Relaxed structures from a DFT study of C at the Σ19 (116)[1-10] symmetric tilt grain boundary in bcc Mo

They can include metastable forms and reference structures, such as a clean host or a free molecule. Learned potentials proposed many of the starting structures, and made any amorphous part.

A periodic cell (CMo108), relaxed in r2SCAN with the first 14 atoms held:
109
Lattice="4.4559 6.867 0 -4.4559 6.867 0 0 0 28.1963" pbc="T T T"
Mo 1.114 2.808 0.49
Mo -1.114 4.983 0.503
Mo 1.114 9.675 0.49
Mo -1.114 11.85 0.503
Mo -3.342 7.111 1.03
Mo 1.114 7.111 1.03
Mo -1.114 2.448 1.872
Mo -1.114 9.315 1.872
Mo -1.114 6.894 26.593
Mo 3.342 6.894 26.593
Mo 1.114 4.845 27.133
Mo 1.114 11.712 27.133
Mo -1.114 2.544 27.307
Mo -1.114 9.411 27.307
Mo 1.115 4.7 2.189
Mo 1.115 11.567 2.19
Mo -1.114 6.802 2.625
Mo 3.342 6.802 2.625
Mo 1.115 2.075 3.303
Mo 1.115 8.942 3.304
Mo -1.113 4.291 3.722
Mo -1.113 11.158 3.722
Mo -3.342 6.441 4.207
Mo 1.114 6.441 4.208
Mo -1.112 1.729 4.785
Mo -1.112 8.596 4.785
Mo 1.115 3.916 5.253
Mo 1.116 10.782 5.256
Mo -1.112 6.085 5.738
Mo 3.343 6.085 5.738
Mo -3.341 8.237 6.279
Mo 1.115 8.237 6.285
Mo -1.113 3.542 6.784
Mo -1.112 10.409 6.784
Mo -3.341 5.713 7.275
Mo 1.115 5.715 7.277
Mo -1.111 7.865 7.82
Mo 3.342 7.864 7.82
Mo 1.116 3.176 8.298
Mo 1.116 10.04 8.311
Mo -1.111 5.344 8.803
Mo 3.342 5.344 8.803
Mo -3.34 7.514 9.312
Mo 1.116 7.508 9.334
Mo -1.116 2.808 9.848
Mo -1.108 9.675 9.848
Mo 1.116 5.004 10.295
Mo 1.116 11.871 10.29
Mo -1.101 7.148 10.887
Mo 3.334 7.148 10.887
Mo 1.116 2.43 11.329
Mo 1.117 9.289 11.384
Mo -1.102 4.653 11.799
Mo -1.122 11.52 11.799
Mo -3.34 6.76 12.349
Mo 1.116 6.804 12.462
Mo -1.136 1.988 12.943
Mo -1.089 8.855 12.943
Mo 1.115 4.296 13.188
Mo 1.116 11.161 13.196
Mo -3.34 8.572 14.268
Mo -1.121 4.005 14.569
Mo 1.117 8.701 14.577
Mo -1.104 10.872 14.568
Mo -1.113 6.538 15.094
Mo 3.343 6.538 15.093
Mo 1.116 4.327 15.97
Mo 1.115 11.237 15.963
C 1.115 2.14 16.21
Mo -1.063 2.123 16.304
Mo -1.162 8.99 16.304
Mo 1.115 6.915 16.724
Mo -3.341 6.919 16.763
Mo -1.121 4.782 17.426
Mo -1.105 11.649 17.426
Mo 1.115 9.419 17.841
Mo 1.115 2.64 18.143
Mo -1.111 7.277 18.355
Mo 3.34 7.277 18.354
Mo 1.115 5.164 18.926
Mo 1.115 11.984 18.917
Mo -1.147 2.944 19.423
Mo -1.079 9.811 19.422
Mo -3.341 7.606 19.928
Mo 1.115 7.632 19.881
Mo -1.113 5.475 20.434
Mo 3.343 5.475 20.434
Mo 1.115 10.173 20.942
Mo 1.115 3.331 20.999
Mo -1.111 8 21.434
Mo 3.341 8 21.434
Mo -3.341 5.843 21.982
Mo 1.115 5.854 21.981
Mo -1.116 3.676 22.472
Mo -1.11 10.543 22.471
Mo -3.341 8.365 22.966
Mo 1.115 8.368 22.957
Mo -1.112 6.2 23.493
Mo 3.343 6.2 23.493
Mo 1.115 4.044 24.025
Mo 1.115 10.908 24.012
Mo -1.114 1.834 24.444
Mo -1.113 8.701 24.444
Mo -3.341 6.561 25.061
Mo 1.115 6.563 25.062
Mo -1.114 4.427 25.533
Mo -1.112 11.294 25.533
Mo 1.114 2.184 25.938
Mo 1.114 9.052 25.938

A periodic cell (CMo108), relaxed in r2SCAN with the first 14 atoms held:
109
Lattice="4.4559 6.867 0 -4.4559 6.867 0 0 0 28.1963" pbc="T T T"
Mo 1.114 2.808 0.49
Mo -1.114 4.983 0.503
Mo 1.114 9.675 0.49
Mo -1.114 11.85 0.503
Mo -3.342 7.111 1.03
Mo 1.114 7.111 1.03
Mo -1.114 2.448 1.872
Mo -1.114 9.315 1.872
Mo -1.114 6.894 26.593
Mo 3.342 6.894 26.593
Mo 1.114 4.845 27.133
Mo 1.114 11.712 27.133
Mo -1.114 2.544 27.307
Mo -1.114 9.411 27.307
Mo 1.112 4.699 2.19
Mo 1.112 11.567 2.19
Mo -1.117 6.801 2.627
Mo 3.338 6.802 2.626
Mo 1.111 2.074 3.306
Mo 1.111 8.94 3.306
Mo -1.119 4.291 3.722
Mo -1.118 11.158 3.723
Mo -3.347 6.442 4.209
Mo 1.109 6.441 4.21
Mo -1.12 1.728 4.785
Mo -1.119 8.595 4.785
Mo 1.107 3.913 5.257
Mo 1.109 10.78 5.258
Mo -1.121 6.082 5.739
Mo 3.335 6.081 5.74
Mo -3.349 8.233 6.286
Mo 1.106 8.233 6.289
Mo -1.12 3.538 6.787
Mo -1.123 10.405 6.786
Mo -3.35 5.709 7.275
Mo 1.107 5.711 7.282
Mo -1.124 7.865 7.818
Mo 3.336 7.865 7.816
Mo 1.105 3.174 8.312
Mo 1.107 10.035 8.316
Mo -1.121 5.342 8.801
Mo 3.33 5.34 8.804
Mo -3.357 7.505 9.322
Mo 1.11 7.503 9.338
Mo -1.126 2.802 9.865
Mo -1.121 9.669 9.857
Mo 1.105 4.992 10.297
Mo 1.103 11.85 10.275
Mo -1.094 7.13 10.851
Mo 3.285 7.144 10.881
Mo 1.09 2.429 11.351
Mo 1.117 9.283 11.397
Mo -1.119 4.638 11.792
Mo -1.13 11.529 11.797
Mo -3.408 6.822 12.365
Mo 1.112 6.799 12.46
Mo -1.117 1.974 13.039
Mo -1.092 8.858 12.96
Mo 1.121 4.261 13.19
Mo 1.108 11.134 13.191
C -2.204 7.331 13.811
Mo -1.1 4.045 14.595
Mo 1.143 8.75 14.616
Mo -1.123 10.913 14.595
Mo 1.098 1.881 14.751
Mo -1.073 6.645 15.245
Mo 3.343 6.616 15.186
Mo 1.133 4.456 15.989
Mo 1.124 11.3 15.983
Mo -1.116 2.189 16.332
Mo -1.078 9.079 16.388
Mo -3.354 6.933 16.849
Mo 1.165 6.944 16.807
Mo -1.101 11.66 17.442
Mo -1.1 4.782 17.456
Mo 1.125 2.59 17.882
Mo 1.129 9.456 17.868
Mo -1.098 7.295 18.378
Mo 3.348 7.293 18.372
Mo 1.127 5.136 18.936
Mo 1.123 12 18.936
Mo -1.104 2.954 19.412
Mo -1.104 9.825 19.418
Mo -3.329 7.65 19.909
Mo 1.123 7.651 19.905
Mo -1.105 5.489 20.443
Mo 3.35 5.492 20.44
Mo 1.123 3.319 20.946
Mo 1.123 10.186 20.943
Mo -1.106 8.01 21.434
Mo 3.351 8.009 21.435
Mo -3.334 5.857 21.983
Mo 1.122 5.856 21.983
Mo -1.107 3.682 22.469
Mo -1.106 10.549 22.472
Mo -3.335 8.375 22.964
Mo 1.121 8.374 22.963
Mo -1.108 6.207 23.494
Mo 3.348 6.207 23.493
Mo 1.119 4.045 24.012
Mo 1.119 10.913 24.011
Mo -1.11 1.839 24.442
Mo -1.109 8.706 24.441
Mo -3.338 6.564 25.06
Mo 1.118 6.564 25.059
Mo -1.11 4.43 25.534
Mo -1.11 11.297 25.534
Mo 1.116 2.186 25.939
Mo 1.116 9.053 25.938

A periodic cell (CMo108), relaxed in r2SCAN with the first 14 atoms held:
109
Lattice="4.4559 6.867 0 -4.4559 6.867 0 0 0 28.1963" pbc="T T T"
Mo 1.114 2.808 0.49
Mo -1.114 4.983 0.503
Mo 1.114 9.675 0.49
Mo -1.114 11.85 0.503
Mo -3.342 7.111 1.03
Mo 1.114 7.111 1.03
Mo -1.114 2.448 1.872
Mo -1.114 9.315 1.872
Mo -1.114 6.894 26.593
Mo 3.342 6.894 26.593
Mo 1.114 4.845 27.133
Mo 1.114 11.712 27.133
Mo -1.114 2.544 27.307
Mo -1.114 9.411 27.307
Mo 1.113 4.697 2.191
Mo 1.116 11.564 2.191
Mo -1.114 6.799 2.623
Mo 3.342 6.801 2.623
Mo 1.113 2.07 3.302
Mo 1.115 8.937 3.302
Mo -1.114 4.288 3.72
Mo -1.114 11.16 3.708
Mo -3.343 6.437 4.209
Mo 1.115 6.437 4.209
Mo -1.113 1.725 4.79
Mo -1.113 8.588 4.781
Mo 1.113 3.911 5.255
Mo 1.117 10.778 5.255
Mo -1.113 6.072 5.739
Mo 3.343 6.084 5.741
Mo -3.344 8.229 6.287
Mo 1.117 8.229 6.286
Mo -1.113 10.422 6.73
Mo -1.113 3.534 6.787
Mo -3.342 5.702 7.283
Mo 1.115 5.702 7.283
Mo -1.113 7.829 7.799
Mo 3.343 7.854 7.844
Mo 1.082 3.166 8.305
Mo 1.149 10.033 8.304
Mo -1.113 5.332 8.818
Mo 3.343 5.377 8.81
Mo -3.345 7.494 9.349
Mo 1.121 7.494 9.349
Mo -1.112 9.728 9.591
Mo -1.112 2.776 9.889
Mo 1.107 4.992 10.305
Mo 1.123 11.859 10.305
Mo -1.113 7.13 10.915
Mo 3.344 7.121 10.962
Mo 1.169 2.356 11.428
Mo 1.063 9.224 11.428
C -1.112 9.219 11.525
Mo -1.113 4.598 11.809
Mo -1.112 11.4 11.822
Mo -3.345 6.733 12.527
Mo 1.12 6.733 12.526
Mo -1.113 1.952 13.084
Mo 1.105 4.225 13.203
Mo 1.126 11.092 13.203
Mo -1.113 8.568 13.421
Mo -1.112 4.086 14.586
Mo -1.112 10.939 14.605
Mo 1.078 1.885 14.716
Mo 1.153 8.751 14.716
Mo 3.343 6.617 15.185
Mo -1.113 6.604 15.296
Mo 1.121 4.43 15.985
Mo 1.11 11.296 15.985
Mo -1.113 2.198 16.34
Mo -1.113 9.066 16.406
Mo -3.353 6.946 16.803
Mo 1.126 6.945 16.803
Mo -1.113 4.803 17.447
Mo -1.113 11.667 17.45
Mo 1.111 2.59 17.882
Mo 1.119 9.457 17.883
Mo -1.113 7.301 18.393
Mo 3.343 7.298 18.37
Mo 1.117 5.137 18.936
Mo 1.113 12.004 18.936
Mo -1.113 2.958 19.415
Mo -1.113 9.823 19.429
Mo -3.343 7.648 19.902
Mo 1.117 7.648 19.902
Mo -1.113 5.492 20.445
Mo 3.343 5.493 20.443
Mo 1.114 3.32 20.945
Mo 1.116 10.187 20.945
Mo -1.113 8.013 21.442
Mo 3.343 8.013 21.438
Mo -3.341 5.86 21.982
Mo 1.114 5.859 21.982
Mo -1.113 3.684 22.471
Mo -1.113 10.551 22.474
Mo -3.341 8.375 22.962
Mo 1.115 8.376 22.962
Mo -1.112 6.207 23.495
Mo 3.343 6.208 23.494
Mo 1.115 4.046 24.011
Mo 1.115 10.913 24.011
Mo -1.113 1.841 24.444
Mo -1.113 8.707 24.444
Mo -3.341 6.565 25.059
Mo 1.115 6.565 25.059
Mo -1.113 4.432 25.533
Mo -1.113 11.298 25.535
Mo 1.114 2.187 25.938
Mo 1.115 9.054 25.937

A periodic cell (CMo108), relaxed in r2SCAN with the first 14 atoms held:
109
Lattice="4.4559 6.867 0 -4.4559 6.867 0 0 0 28.1963" pbc="T T T"
Mo 1.114 2.808 0.49
Mo -1.114 4.983 0.503
Mo 1.114 9.675 0.49
Mo -1.114 11.85 0.503
Mo -3.342 7.111 1.03
Mo 1.114 7.111 1.03
Mo -1.114 2.448 1.872
Mo -1.114 9.315 1.872
Mo -1.114 6.894 26.593
Mo 3.342 6.894 26.593
Mo 1.114 4.845 27.133
Mo 1.114 11.712 27.133
Mo -1.114 2.544 27.307
Mo -1.114 9.411 27.307
Mo 1.115 4.702 2.196
Mo 1.115 11.568 2.196
Mo -1.114 6.806 2.633
Mo 3.343 6.807 2.629
Mo 1.116 2.083 3.314
Mo 1.114 8.948 3.311
Mo -1.112 4.298 3.728
Mo -1.113 11.164 3.726
Mo 1.115 6.449 4.22
Mo -3.339 6.451 4.216
Mo -1.111 1.74 4.791
Mo -1.112 8.605 4.795
Mo 1.117 3.923 5.271
Mo 1.118 10.792 5.266
Mo 3.343 6.096 5.746
Mo -1.11 6.094 5.754
Mo -3.338 8.249 6.302
Mo 1.115 8.252 6.297
Mo -1.107 3.559 6.803
Mo -1.115 10.426 6.797
Mo -3.335 5.728 7.29
Mo 1.118 5.73 7.3
Mo -1.113 7.884 7.842
Mo 3.346 7.887 7.815
Mo 1.118 3.188 8.345
Mo 1.115 10.064 8.321
Mo -1.113 5.358 8.835
Mo 3.344 5.364 8.802
Mo 1.107 7.527 9.338
Mo -3.329 7.523 9.353
Mo -1.116 2.818 9.86
Mo -1.105 9.703 9.874
Mo 1.13 5.028 10.334
Mo 1.131 11.882 10.307
Mo 3.373 7.159 10.817
Mo -1.145 7.173 10.916
Mo 1.107 9.338 11.371
Mo 1.106 2.458 11.472
Mo -1.078 4.63 11.835
Mo -1.068 11.587 11.803
Mo 1.022 6.966 12.408
Mo -3.333 6.814 12.498
Mo -1.104 8.909 13.039
C -0.002 3.138 13.074
Mo 3.182 8.432 13.151
Mo 1.134 11.173 13.201
Mo 1.319 4.667 13.336
Mo 1.136 1.942 14.595
Mo -1.112 3.999 14.602
Mo -1.056 10.921 14.626
Mo 1.067 8.752 14.71
Mo -1.134 6.591 15.101
Mo 3.345 6.602 15.188
Mo 1.11 4.406 16.014
Mo 1.119 11.284 15.997
Mo -1.126 2.149 16.343
Mo -1.119 9.018 16.328
Mo -3.332 6.925 16.758
Mo 1.098 6.916 16.772
Mo -1.12 4.773 17.425
Mo -1.116 11.643 17.44
Mo 1.111 2.557 17.855
Mo 1.111 9.434 17.877
Mo -1.119 7.275 18.34
Mo 3.338 7.275 18.359
Mo 1.108 5.117 18.927
Mo 1.114 11.986 18.928
Mo -1.118 2.932 19.4
Mo -1.117 9.804 19.399
Mo -3.343 7.629 19.884
Mo 1.108 7.628 19.886
Mo -1.118 5.472 20.424
Mo 3.34 5.474 20.429
Mo 1.111 3.302 20.93
Mo 1.11 10.169 20.936
Mo -1.117 7.994 21.422
Mo 3.34 7.995 21.424
Mo -3.345 5.843 21.974
Mo 1.113 5.843 21.973
Mo -1.115 3.668 22.459
Mo -1.117 10.534 22.46
Mo -3.344 8.361 22.953
Mo 1.113 8.361 22.953
Mo -1.114 6.196 23.484
Mo 3.34 6.195 23.485
Mo 1.113 4.035 24.004
Mo 1.113 10.902 24.005
Mo -1.115 1.831 24.437
Mo -1.114 8.698 24.436
Mo -3.342 6.558 25.053
Mo 1.113 6.558 25.053
Mo -1.114 4.424 25.528
Mo -1.114 11.291 25.528
Mo 1.114 2.181 25.934
Mo 1.114 9.047 25.935

A periodic cell (CMo108), relaxed in r2SCAN with the first 14 atoms held:
109
Lattice="4.4559 6.867 0 -4.4559 6.867 0 0 0 28.1963" pbc="T T T"
Mo 1.114 2.808 0.49
Mo -1.114 4.983 0.503
Mo 1.114 9.675 0.49
Mo -1.114 11.85 0.503
Mo -3.342 7.111 1.03
Mo 1.114 7.111 1.03
Mo -1.114 2.448 1.872
Mo -1.114 9.315 1.872
Mo -1.114 6.894 26.593
Mo 3.342 6.894 26.593
Mo 1.114 4.845 27.133
Mo 1.114 11.712 27.133
Mo -1.114 2.544 27.307
Mo -1.114 9.411 27.307
Mo 1.114 4.688 2.195
Mo 1.115 11.555 2.195
Mo -1.114 6.79 2.629
Mo 3.342 6.789 2.627
Mo 1.115 2.05 3.305
Mo 1.116 8.917 3.305
Mo -1.114 4.266 3.727
Mo -1.113 11.132 3.728
Mo -3.341 6.412 4.216
Mo 1.116 6.412 4.217
Mo -1.111 8.558 4.789
Mo 3.344 8.558 4.788
Mo 1.117 3.873 5.263
Mo 1.116 10.739 5.263
Mo -1.112 6.04 5.743
Mo 3.344 6.04 5.742
Mo -3.34 8.184 6.293
Mo 1.116 8.183 6.295
Mo -1.111 3.487 6.788
Mo -1.111 10.353 6.792
Mo -3.337 5.655 7.284
Mo 1.117 5.654 7.291
Mo -1.109 7.799 7.835
Mo 3.344 7.8 7.831
Mo 1.118 3.102 8.32
Mo 1.117 9.972 8.318
Mo -1.107 5.28 8.798
Mo 3.343 5.277 8.795
Mo -3.336 7.429 9.347
Mo 1.118 7.427 9.36
Mo -1.106 2.72 9.843
Mo -1.108 9.574 9.865
Mo 1.119 4.919 10.3
Mo 1.122 11.789 10.278
Mo 3.337 7.048 10.921
Mo -1.097 7.057 10.945
Mo 1.108 2.286 11.374
Mo 1.121 9.151 11.374
Mo -1.091 4.555 11.745
Mo -1.105 11.399 11.722
Mo -3.346 6.704 12.497
Mo 1.115 6.712 12.554
Mo -1.143 1.959 12.988
Mo 1.14 4.117 13.136
Mo -1.094 8.875 13.101
Mo 1.2 11.018 13.097
Mo -0.871 11.468 14.432
Mo 0.921 1.573 14.569
Mo -1.088 4.192 14.554
Mo 1.112 8.853 14.627
C -2.226 9.97 14.635
Mo -1.126 6.719 15.195
Mo 3.22 6.907 15.289
Mo 1.153 4.507 15.923
Mo 1.174 11.446 15.959
Mo -1.129 9.205 16.237
Mo -1.129 2.352 16.367
Mo 1.068 7.058 16.793
Mo -3.313 7.036 16.871
Mo -1.099 4.887 17.431
Mo -1.102 11.771 17.403
Mo 1.109 2.678 17.867
Mo 1.109 9.563 17.852
Mo -1.112 7.384 18.358
Mo 3.329 7.389 18.377
Mo -3.345 5.218 18.931
Mo 1.11 5.214 18.897
Mo -1.117 3.043 19.409
Mo -1.115 9.901 19.379
Mo -3.341 7.728 19.906
Mo 1.11 7.727 19.885
Mo -1.111 5.562 20.433
Mo 3.342 5.563 20.421
Mo 1.117 3.387 20.924
Mo 1.108 10.255 20.929
Mo -1.114 8.074 21.42
Mo 3.339 8.077 21.427
Mo -3.343 5.916 21.975
Mo 1.115 5.914 21.966
Mo -1.113 3.736 22.461
Mo -1.114 10.6 22.455
Mo -3.341 8.423 22.955
Mo 1.114 8.422 22.952
Mo -1.112 6.25 23.489
Mo 3.341 6.247 23.484
Mo 1.115 4.082 24.003
Mo 1.113 10.95 24.004
Mo -1.115 1.871 24.435
Mo -1.114 8.741 24.433
Mo -3.342 6.588 25.058
Mo 1.113 6.587 25.054
Mo -1.114 4.448 25.529
Mo -1.114 11.316 25.529
Mo 1.114 2.205 25.933
Mo 1.113 9.071 25.933

A periodic cell (CMo108), relaxed in r2SCAN with the first 14 atoms held:
109
Lattice="4.4559 6.867 0 -4.4559 6.867 0 0 0 28.1963" pbc="T T T"
Mo 1.114 2.808 0.49
Mo -1.114 4.983 0.503
Mo 1.114 9.675 0.49
Mo -1.114 11.85 0.503
Mo -3.342 7.111 1.03
Mo 1.114 7.111 1.03
Mo -1.114 2.448 1.872
Mo -1.114 9.315 1.872
Mo -1.114 6.894 26.593
Mo 3.342 6.894 26.593
Mo 1.114 4.845 27.133
Mo 1.114 11.712 27.133
Mo -1.114 2.544 27.307
Mo -1.114 9.411 27.307
Mo 1.115 4.719 2.192
Mo 1.114 11.586 2.191
Mo -1.114 6.828 2.633
Mo 3.342 6.828 2.632
Mo 1.114 2.119 3.318
Mo 1.114 8.989 3.315
Mo -1.114 4.337 3.728
Mo -1.115 11.205 3.728
Mo -3.343 6.498 4.215
Mo 1.113 6.498 4.206
Mo -1.113 1.8 4.8
Mo -1.114 8.667 4.8
Mo 1.115 3.99 5.268
Mo 1.114 10.862 5.271
Mo -1.115 6.169 5.755
Mo 3.343 6.169 5.754
Mo -3.342 8.331 6.31
Mo 1.114 8.342 6.293
Mo -1.115 3.649 6.811
Mo -1.114 10.517 6.811
Mo -3.342 5.824 7.302
Mo 1.113 5.837 7.266
Mo -1.121 7.993 7.836
Mo 3.349 7.993 7.836
Mo 1.114 3.287 8.33
Mo 1.114 10.184 8.342
Mo -1.143 5.482 8.841
Mo 3.371 5.481 8.84
Mo 1.115 7.695 9.297
Mo -3.341 7.662 9.391
Mo -1.097 2.97 9.914
Mo -1.13 9.836 9.914
Mo 1.115 5.185 10.163
Mo -3.342 5.153 10.372
Mo -1.149 7.317 10.866
Mo 3.378 7.318 10.866
Mo 1.115 9.525 11.387
Mo 1.114 2.672 11.538
Mo -0.991 4.824 11.966
Mo -1.236 11.69 11.965
C 1.115 4.73 12.206
Mo 1.115 7.017 12.224
Mo -3.342 6.899 12.491
Mo -1.139 1.994 13.015
Mo -1.091 8.861 13.015
Mo 1.114 11.275 13.283
Mo 1.112 5.544 14.136
Mo 1.113 1.776 14.589
Mo -1.09 3.91 14.574
Mo 1.114 8.606 14.616
Mo -1.141 10.776 14.572
Mo -1.266 6.468 15.146
Mo 3.491 6.468 15.145
Mo 1.112 11.092 16.004
Mo 1.112 4.12 16.066
Mo -1.126 2.002 16.321
Mo -1.106 8.869 16.321
Mo -3.344 6.774 16.807
Mo 1.112 6.763 16.798
Mo -1.126 4.619 17.443
Mo -1.106 11.487 17.444
Mo 1.112 2.393 17.909
Mo 1.112 9.282 17.869
Mo -1.11 7.135 18.345
Mo 3.335 7.135 18.345
Mo 1.113 4.986 18.935
Mo 1.113 11.858 18.936
Mo -1.125 2.808 19.407
Mo -1.105 9.676 19.407
Mo -3.342 7.512 19.907
Mo 1.113 7.508 19.901
Mo -1.117 5.365 20.433
Mo 3.342 5.366 20.433
Mo 1.113 3.205 20.947
Mo 1.113 10.069 20.937
Mo -1.114 7.899 21.424
Mo 3.34 7.899 21.424
Mo -3.343 5.756 21.98
Mo 1.113 5.76 21.977
Mo -1.113 3.59 22.466
Mo -1.117 10.456 22.466
Mo -3.343 8.29 22.963
Mo 1.113 8.293 22.961
Mo -1.113 6.135 23.487
Mo 3.34 6.135 23.486
Mo 1.114 3.982 24.011
Mo 1.114 10.849 24.009
Mo -1.114 1.782 24.441
Mo -1.114 8.65 24.441
Mo -3.342 6.521 25.057
Mo 1.114 6.523 25.052
Mo -1.113 4.395 25.527
Mo -1.114 11.262 25.526
Mo 1.113 2.152 25.94
Mo 1.114 9.02 25.941

A periodic cell (CMo108), relaxed in r2SCAN with the first 14 atoms held:
109
Lattice="4.4559 6.867 0 -4.4559 6.867 0 0 0 28.1963" pbc="T T T"
Mo 1.114 2.808 0.49
Mo -1.114 4.983 0.503
Mo 1.114 9.675 0.49
Mo -1.114 11.85 0.503
Mo -3.342 7.111 1.03
Mo 1.114 7.111 1.03
Mo -1.114 2.448 1.872
Mo -1.114 9.315 1.872
Mo -1.114 6.894 26.593
Mo 3.342 6.894 26.593
Mo 1.114 4.845 27.133
Mo 1.114 11.712 27.133
Mo -1.114 2.544 27.307
Mo -1.114 9.411 27.307
Mo 1.115 4.7 2.2
Mo 1.116 11.569 2.198
Mo -1.111 6.805 2.635
Mo 3.343 6.808 2.63
Mo 1.116 2.084 3.316
Mo 1.118 8.95 3.315
Mo -1.111 4.298 3.734
Mo -1.111 11.169 3.731
Mo -3.337 6.455 4.22
Mo 1.117 6.452 4.226
Mo -1.111 1.743 4.801
Mo -1.108 8.614 4.791
Mo 1.117 3.929 5.279
Mo 1.121 10.799 5.275
Mo -1.107 6.098 5.763
Mo 3.345 6.098 5.753
Mo -3.342 8.252 6.305
Mo 1.125 8.259 6.308
Mo -1.106 3.566 6.82
Mo -1.112 10.437 6.797
Mo -3.34 5.731 7.293
Mo 1.119 5.733 7.32
Mo -1.103 7.896 7.8
Mo 3.344 7.892 7.841
Mo 1.126 3.19 8.34
Mo 1.117 10.082 8.333
Mo -1.119 5.393 8.845
Mo 3.343 5.374 8.826
Mo -3.362 7.525 9.338
Mo 1.159 7.553 9.354
Mo -1.085 9.731 9.848
Mo -1.106 2.892 9.955
Mo 1.109 11.922 10.331
Mo 1.092 5.002 10.362
Mo -1.047 7.259 10.783
Mo 3.334 7.165 10.928
Mo 1.322 2.219 11.434
Mo 1.101 9.325 11.414
C -0.106 3.636 11.624
Mo -1.128 11.531 11.832
Mo -1.265 5.202 12.131
Mo -3.476 6.814 12.625
Mo 1.182 6.87 12.561
Mo -1.096 2.11 12.957
Mo -1.094 8.764 13.104
Mo 1.118 4.331 13.223
Mo 1.007 11.124 13.251
Mo -1.147 4.051 14.602
Mo 1.125 8.74 14.628
Mo -1.13 10.881 14.616
Mo 1.09 1.874 14.656
Mo 3.31 6.6 15.097
Mo -1.112 6.603 15.171
Mo 1.1 4.387 15.976
Mo 1.101 11.271 15.992
Mo -1.129 2.145 16.302
Mo -1.123 9.009 16.337
Mo -3.355 6.912 16.745
Mo 1.107 6.902 16.755
Mo -1.125 4.766 17.427
Mo -1.124 11.628 17.432
Mo 1.101 2.549 17.858
Mo 1.107 9.416 17.851
Mo -1.122 7.264 18.345
Mo 3.332 7.263 18.33
Mo 1.107 5.108 18.913
Mo 1.105 11.976 18.919
Mo -1.121 2.926 19.386
Mo -1.122 9.79 19.394
Mo -3.352 7.62 19.874
Mo 1.109 7.62 19.877
Mo -1.121 5.468 20.42
Mo 3.334 5.465 20.421
Mo 1.106 3.296 20.925
Mo 1.109 10.162 20.924
Mo -1.12 7.989 21.417
Mo 3.336 7.988 21.414
Mo -3.347 5.838 21.966
Mo 1.108 5.837 21.964
Mo -1.119 3.663 22.453
Mo -1.118 10.531 22.454
Mo -3.346 8.358 22.946
Mo 1.11 8.357 22.947
Mo -1.118 6.192 23.48
Mo 3.338 6.194 23.479
Mo 1.111 4.033 24
Mo 1.111 10.9 24
Mo -1.117 1.829 24.432
Mo -1.117 8.695 24.432
Mo -3.344 6.557 25.049
Mo 1.112 6.556 25.049
Mo -1.115 4.423 25.525
Mo -1.115 11.29 25.525
Mo 1.112 2.179 25.933
Mo 1.113 9.047 25.932

A periodic cell (CMo108), relaxed in r2SCAN with the first 14 atoms held:
109
Lattice="4.4559 6.867 0 -4.4559 6.867 0 0 0 28.1963" pbc="T T T"
Mo 1.114 2.808 0.49
Mo -1.114 4.983 0.503
Mo 1.114 9.675 0.49
Mo -1.114 11.85 0.503
Mo -3.342 7.111 1.03
Mo 1.114 7.111 1.03
Mo -1.114 2.448 1.872
Mo -1.114 9.315 1.872
Mo -1.114 6.894 26.593
Mo 3.342 6.894 26.593
Mo 1.114 4.845 27.133
Mo 1.114 11.712 27.133
Mo -1.114 2.544 27.307
Mo -1.114 9.411 27.307
Mo 1.115 4.702 2.191
Mo 1.114 11.569 2.191
Mo -1.114 6.807 2.626
Mo 3.342 6.807 2.626
Mo 1.113 2.082 3.307
Mo 1.114 8.949 3.307
Mo -1.115 4.299 3.723
Mo -1.114 11.166 3.721
Mo -3.342 6.451 4.211
Mo 1.113 6.451 4.21
Mo -1.114 1.74 4.787
Mo -1.114 8.608 4.787
Mo 1.113 3.927 5.259
Mo 1.115 10.794 5.259
Mo -1.114 6.099 5.741
Mo 3.342 6.099 5.74
Mo -3.342 8.252 6.287
Mo 1.114 8.252 6.287
Mo -1.114 3.561 6.784
Mo -1.114 10.428 6.782
Mo -3.342 5.732 7.281
Mo 1.113 5.732 7.281
Mo -1.114 7.884 7.825
Mo 3.342 7.886 7.823
Mo 1.114 3.197 8.314
Mo 1.114 10.064 8.314
Mo -1.114 5.366 8.812
Mo 3.342 5.371 8.801
Mo -3.339 7.534 9.335
Mo 1.112 7.534 9.335
Mo -1.114 9.705 9.837
Mo -1.114 2.83 9.851
Mo 1.111 5.032 10.298
Mo 1.116 11.899 10.298
Mo -1.114 7.178 10.899
Mo 3.342 7.171 10.891
Mo 1.109 2.449 11.373
Mo 1.12 9.316 11.373
Mo -1.114 4.684 11.809
Mo -1.114 11.557 11.779
Mo -3.337 6.835 12.445
Mo 1.109 6.836 12.445
Mo -1.114 1.995 12.938
Mo -1.114 8.923 12.887
Mo 1.105 4.326 13.186
Mo 1.122 11.193 13.186
Mo 1.089 1.809 14.497
Mo 1.14 8.676 14.497
Mo -1.115 10.925 14.539
Mo -1.114 3.925 14.565
Mo -1.115 6.436 14.9
Mo 3.34 6.597 15.088
Mo 1.103 4.359 15.943
Mo -1.113 8.774 15.877
Mo 1.123 11.225 15.943
Mo -1.113 2.092 16.306
Mo -3.35 6.84 16.71
Mo 1.122 6.84 16.71
Mo -1.115 4.708 17.395
Mo -1.115 11.53 17.403
Mo 1.168 2.518 17.821
C -1.114 9.379 17.761
Mo 1.058 9.385 17.822
Mo -1.115 7.258 18.294
Mo 3.341 7.253 18.312
Mo 1.103 5.107 18.91
Mo 1.125 11.974 18.91
Mo -1.114 2.905 19.372
Mo -1.113 9.855 19.682
Mo -3.339 7.615 19.883
Mo 1.111 7.614 19.883
Mo -1.114 5.455 20.407
Mo 3.342 5.504 20.423
Mo 1.083 3.294 20.951
Mo 1.145 10.162 20.951
Mo -1.115 7.946 21.45
Mo 3.342 7.984 21.412
Mo -3.343 5.829 21.975
Mo 1.115 5.829 21.974
Mo -1.114 3.656 22.46
Mo -1.115 10.542 22.526
Mo -3.346 8.351 22.961
Mo 1.118 8.351 22.961
Mo -1.113 6.182 23.488
Mo 3.342 6.195 23.488
Mo 1.112 4.031 24.013
Mo 1.117 10.898 24.013
Mo -1.114 1.828 24.436
Mo -1.114 8.687 24.446
Mo -3.343 6.553 25.057
Mo 1.115 6.552 25.058
Mo -1.113 4.422 25.533
Mo -1.114 11.292 25.546
Mo 1.112 2.177 25.939
Mo 1.116 9.044 25.94
